Relaxed crystal structures

Sr3H4(BH4)2 (Immm), relaxed in r2SCAN:
{"group": "Immm", "cell": {"a": 4.226, "b": 4.351, "c": 20.066}, "sites": [["Sr", "2a", 0, 0, 0], ["Sr", "4i", 0, 0, 0.3585], ["B", "4i", 0, 0, 0.1939], ["H", "4j", 0.5, 0, 0.0744], ["H", "4j", 0.5, 0, 0.4337], ["H", "8m", 0.2372, 0, 0.2277], ["H", "8l", 0, 0.2237, 0.1577]]}

Sr3H4(BH4)2 (C2/m), relaxed in r2SCAN:
{"group": "I2/m", "cell": {"a": 4.188, "b": 4.318, "c": 20.987, "beta": 90.94}, "sites": [["Sr", "2a", 0, 0, 0], ["Sr", "4i", 0.0133, 0, 0.6353], ["B", "4i", 0.9454, 0, 0.1966], ["H", "4i", 0.5052, 0, 0.0702], ["H", "4i", 0.5077, 0, 0.5656], ["H", "4i", 0.0887, 0, 0.2468], ["H", "4i", 0.6573, 0, 0.2039], ["H", "8j", 0.0193, 0.2278, 0.1659]]}

Sr3H4(BH4)2 (C2/c), relaxed in r2SCAN:
{"group": "C2/c", "cell": {"a": 22.056, "b": 4.147, "c": 8.335, "beta": 102.29}, "sites": [["Sr", "4e", 0, 0.0008, 0.25], ["Sr", "8f", 0.1333, 0.4987, 0.5793], ["B", "8f", 0.1897, 0.043, 0.8717], ["H", "8f", 0.0663, 0.0015, 0.0362], ["H", "8f", 0.0667, 0.4995, 0.7889], ["H", "8f", 0.1389, 0.0422, 0.292], ["H", "8f", 0.1928, 0.0121, 0.517], ["H", "8f", 0.1949, 0.3344, 0.8585], ["H", "8f", 0.2317, 0.0917, 0.3266]]}

SrCaH3(BH4) (P21/c), relaxed in r2SCAN:
{"group": "P2_1/c", "cell": {"a": 13.858, "b": 3.973, "c": 7.957, "beta": 91.51}, "sites": [["Sr", "4e", 0.298, 0.2587, 0.1405], ["Ca", "4e", 0.0967, 0.7507, 0.8795], ["B", "4e", 0.3906, 0.7754, 0.4047], ["H", "4e", 0.0001, 0.7506, 0.6251], ["H", "4e", 0.1918, 0.7455, 0.6332], ["H", "4e", 0.1918, 0.249, 0.3841], ["H", "4e", 0.3051, 0.7182, 0.3694], ["H", "4e", 0.4062, 0.7134, 0.5525], ["H", "4e", 0.406, 0.0747, 0.3865], ["H", "4e", 0.4442, 0.614, 0.3193]]}

Sr3H2(BH4)2F2 (P-1), relaxed in r2SCAN:
{"group": "P-1", "cell": {"a": 8.314, "b": 8.288, "c": 11.186, "alpha": 79.06, "beta": 80.19, "gamma": 89.9}, "sites": [["Sr", "1a", 0, 0, 0], ["Sr", "1d", 0.5, 0, 0], ["Sr", "1c", 0, 0.5, 0], ["Sr", "1e", 0.5, 0.5, 0], ["Sr", "2i", 0.1946, 0.1806, 0.2625], ["Sr", "2i", 0.1932, 0.678, 0.264], ["Sr", "2i", 0.692, 0.1862, 0.2641], ["Sr", "2i", 0.6925, 0.684, 0.2633], ["B", "2i", 0.4283, 0.9291, 0.3826], ["B", "2i", 0.4325, 0.4264, 0.3857], ["B", "2i", 0.9328, 0.8847, 0.3765], ["B", "2i", 0.9362, 0.3821, 0.3823], ["F", "2i", 0.2193, 0.465, 0.1309], ["F", "2i", 0.719, 0.4671, 0.1323], ["F", "2i", 0.4723, 0.2155, 0.1314], ["F", "2i", 0.4715, 0.7154, 0.1327], ["H", "2i", 0.2187, 0.9649, 0.1305], ["H", "2i", 0.7194, 0.9677, 0.1319], ["H", "2i", 0.971, 0.2171, 0.1315], ["H", "2i", 0.9711, 0.7177, 0.1312], ["H", "2i", 0.9085, 0.9584, 0.2755], ["H", "2i", 0.9134, 0.4643, 0.2839], ["H", "2i", 0.3887, 0.9099, 0.2855], ["H", "2i", 0.4, 0.399, 0.2891], ["H", "2i", 0.0751, 0.906, 0.3856], ["H", "2i", 0.0786, 0.4002, 0.3922], ["H", "2i", 0.5729, 0.9008, 0.38], ["H", "2i", 0.5765, 0.4006, 0.3886], ["H", "2i", 0.4112, 0.0729, 0.3917], ["H", "2i", 0.4124, 0.5717, 0.3889], ["H", "2i", 0.9116, 0.7373, 0.3832], ["H", "2i", 0.9136, 0.2366, 0.382], ["H", "2i", 0.844, 0.9287, 0.4606], ["H", "2i", 0.8477, 0.4202, 0.469], ["H", "2i", 0.3479, 0.8414, 0.4707], ["H", "2i", 0.349, 0.3426, 0.4744]]}

Sr3H2(BH4)2F2 (P-1), relaxed in r2SCANh:
{"group": "P-1", "cell": {"a": 8.326, "b": 8.288, "c": 11.191, "alpha": 100.49, "beta": 101.3, "gamma": 89.92}, "sites": [["Sr", "1a", 0, 0, 0], ["Sr", "1d", 0.5, 0, 0], ["Sr", "1c", 0, 0.5, 0], ["Sr", "1e", 0.5, 0.5, 0], ["Sr", "2i", 0.3246, 0.3113, 0.2635], ["Sr", "2i", 0.3238, 0.8087, 0.2643], ["Sr", "2i", 0.8215, 0.3203, 0.2639], ["Sr", "2i", 0.8219, 0.8175, 0.2624], ["B", "2i", 0.62, 0.1229, 0.3846], ["B", "2i", 0.6252, 0.6249, 0.3883], ["B", "2i", 0.1171, 0.0682, 0.3779], ["B", "2i", 0.1233, 0.5712, 0.3827], ["F", "2i", 0.284, 0.5298, 0.1314], ["F", "2i", 0.7835, 0.5341, 0.1319], ["F", "2i", 0.537, 0.2819, 0.132], ["F", "2i", 0.5366, 0.7818, 0.1323], ["H", "2i", 0.2834, 0.0299, 0.1312], ["H", "2i", 0.7834, 0.0344, 0.1311], ["H", "2i", 0.0359, 0.2825, 0.132], ["H", "2i", 0.036, 0.783, 0.1309], ["H", "2i", 0.0365, 0.0931, 0.2792], ["H", "2i", 0.0478, 0.6079, 0.2868], ["H", "2i", 0.5313, 0.0494, 0.2901], ["H", "2i", 0.5425, 0.5459, 0.2937], ["H", "2i", 0.2621, 0.0952, 0.3818], ["H", "2i", 0.2694, 0.5954, 0.3896], ["H", "2i", 0.7628, 0.0929, 0.3816], ["H", "2i", 0.7697, 0.598, 0.3901], ["H", "2i", 0.6058, 0.2701, 0.3885], ["H", "2i", 0.6073, 0.771, 0.3883], ["H", "2i", 0.1012, 0.9237, 0.3838], ["H", "2i", 0.1015, 0.4248, 0.3796], ["H", "2i", 0.0753, 0.1519, 0.4655], ["H", "2i", 0.0817, 0.6483, 0.4728], ["H", "2i", 0.5857, 0.0868, 0.4761], ["H", "2i", 0.5869, 0.5914, 0.4793]]}

Sr3H2(BH4)2F2 (C2/m), relaxed in r2SCANh:
{"group": "C2/m", "cell": {"a": 11.719, "b": 11.725, "c": 11.234, "beta": 104.47}, "sites": [["Sr", "2a", 0, 0, 0], ["Sr", "2b", 0, 0.5, 0], ["Sr", "4e", 0.25, 0.25, 0], ["Sr", "4i", 0.3121, 0, 0.2647], ["Sr", "4i", 0.8142, 0, 0.2607], ["Sr", "8j", 0.0613, 0.2523, 0.2602], ["B", "4i", 0.0717, 0, 0.37], ["B", "4i", 0.6191, 0, 0.387], ["B", "8j", 0.8467, 0.2686, 0.3808], ["F", "8j", 0.1558, 0.3757, 0.1315], ["F", "8j", 0.9054, 0.3752, 0.1313], ["H", "8j", 0.1566, 0.1262, 0.1312], ["H", "8j", 0.9068, 0.1249, 0.1283], ["H", "4i", 0.0867, 0, 0.266], ["H", "4i", 0.1637, 0, 0.4474], ["H", "8j", 0.0139, 0.0835, 0.3832], ["H", "4i", 0.5375, 0, 0.2951], ["H", "4i", 0.5853, 0, 0.4793], ["H", "8j", 0.6799, 0.0844, 0.3855], ["H", "8j", 0.8323, 0.2164, 0.2839], ["H", "8j", 0.8651, 0.2055, 0.468], ["H", "8j", 0.9297, 0.3337, 0.39], ["H", "8j", 0.7595, 0.3263, 0.3783]]}

Sr3H2(BH4)2F2 (C2/m), relaxed in r2SCAN:
{"group": "C2/m", "cell": {"a": 11.73, "b": 11.744, "c": 11.233, "beta": 104.46}, "sites": [["Sr", "2a", 0, 0, 0], ["Sr", "2b", 0, 0.5, 0], ["Sr", "4e", 0.25, 0.25, 0], ["Sr", "4i", 0.3119, 0, 0.2651], ["Sr", "4i", 0.8143, 0, 0.261], ["Sr", "8j", 0.0612, 0.2523, 0.2606], ["B", "4i", 0.0719, 0, 0.37], ["B", "4i", 0.6191, 0, 0.3872], ["B", "8j", 0.8471, 0.2684, 0.3811], ["F", "8j", 0.1559, 0.3757, 0.1317], ["F", "8j", 0.9053, 0.3753, 0.1314], ["H", "8j", 0.1566, 0.1262, 0.1315], ["H", "8j", 0.9069, 0.1249, 0.1285], ["H", "4i", 0.0864, 0, 0.2656], ["H", "4i", 0.1643, 0, 0.4469], ["H", "8j", 0.0143, 0.0834, 0.3836], ["H", "4i", 0.5374, 0, 0.2954], ["H", "4i", 0.5855, 0, 0.4798], ["H", "8j", 0.6799, 0.0843, 0.3857], ["H", "8j", 0.8332, 0.216, 0.2844], ["H", "8j", 0.8655, 0.2059, 0.4689], ["H", "8j", 0.9299, 0.3338, 0.3904], ["H", "8j", 0.7596, 0.3258, 0.3782]]}

Sr3H2(BH4)2F2 (Cc), relaxed in r2SCAN:
{"group": "Cc", "cell": {"a": 22.061, "b": 4.148, "c": 8.318, "beta": 101.65}, "sites": [["Sr", "4a", 0, 0.0017, 0.25], ["Sr", "4a", 0.1317, 0.4933, 0.5742], ["Sr", "4a", 0.8683, 0.4912, 0.9268], ["B", "4a", 0.1914, 0.054, 0.8689], ["B", "4a", 0.8083, 0.0392, 0.6217], ["H", "4a", 0.0658, 0.0039, 0.0341], ["F", "4a", 0.9343, 0.0047, 0.4653], ["F", "4a", 0.0658, 0.498, 0.7874], ["H", "4a", 0.934, 0.4961, 0.7135], ["H", "4a", 0.1428, 0.0399, 0.2833], ["H", "4a", 0.8568, 0.0779, 0.1967], ["H", "4a", 0.1913, 0.0027, 0.5129], ["H", "4a", 0.8053, -0.001, 0.9747], ["H", "4a", 0.1945, 0.3464, 0.8553], ["H", "4a", 0.8085, 0.3294, 0.6463], ["H", "4a", 0.2357, 0.0706, 0.3305], ["H", "4a", 0.7638, 0.0812, 0.1613]]}

Sr3H2(BH4)2F2 (P21/c), relaxed in r2SCAN:
{"group": "P2_1/c", "cell": {"a": 21.637, "b": 4.15, "c": 8.323, "beta": 90.82}, "sites": [["Sr", "4e", 0.0684, 0.7513, 0.8779], ["Sr", "4e", 0.1987, 0.2415, 0.1361], ["Sr", "4e", 0.4352, 0.7573, 0.8694], ["B", "4e", 0.2597, 0.7992, 0.4076], ["B", "4e", 0.3767, 0.2046, 0.6016], ["F", "4e", 0.1331, 0.7541, 0.6293], ["F", "4e", 0.1333, 0.2472, 0.3821], ["H", "4e", 0, 0.7504, 0.6251], ["H", "4e", 0.5001, 0.2446, 0.3775], ["H", "4e", 0.2115, 0.6934, 0.3511], ["H", "4e", 0.2611, 0.7511, 0.5523], ["H", "4e", 0.2612, 0.0908, 0.3876], ["H", "4e", 0.3041, 0.6768, 0.3466], ["H", "4e", 0.4259, 0.3053, 0.6571], ["H", "4e", 0.3748, 0.2537, 0.4571], ["H", "4e", 0.3744, 0.9131, 0.6205], ["H", "4e", 0.333, 0.3303, 0.6644]]}
